Relaxed crystal structures

RbAlSi3O8 (P-1), relaxed in r2SCAN+rVV10:
{"group": "P-1", "cell": {"a": 7.246, "b": 7.714, "c": 7.965, "alpha": 111.62, "beta": 104.83, "gamma": 104.48}, "sites": [["Rb", "2i", 0.1443, 0.2936, 0.2859], ["Al", "2i", 0.2154, 0.8142, 0.1993], ["Si", "2i", 0.2311, 0.1943, 0.8237], ["Si", "2i", 0.3359, 0.596, 0.8409], ["Si", "2i", 0.3472, 0.832, 0.6013], ["O", "2i", 0.0174, 0.1506, 0.8521], ["O", "2i", 0.2114, 0.655, 0.9761], ["O", "2i", 0.2307, 0.9829, 0.6778], ["O", "2i", 0.2558, 0.7198, 0.3668], ["O", "2i", 0.2732, 0.3518, 0.733], ["O", "2i", 0.2767, 0.6513, 0.6617], ["O", "2i", 0.4073, 0.0534, 0.2973], ["O", "2i", 0.4148, 0.293, 0.0395]]}

Rb2SnSi3O9 (P63/m), relaxed in r2SCAN+rVV10:
{"group": "P6_3/m", "cell": {"a": 6.964, "c": 10.052}, "sites": [["Rb", "4f", "1/3", "2/3", 0.0587], ["Sn", "2b", 0, 0, 0], ["Si", "6h", 0.3829, 0.1344, 0.25], ["O", "6h", 0.4933, 0.4057, 0.25], ["O", "12i", 0.0281, 0.7734, 0.6139]]}
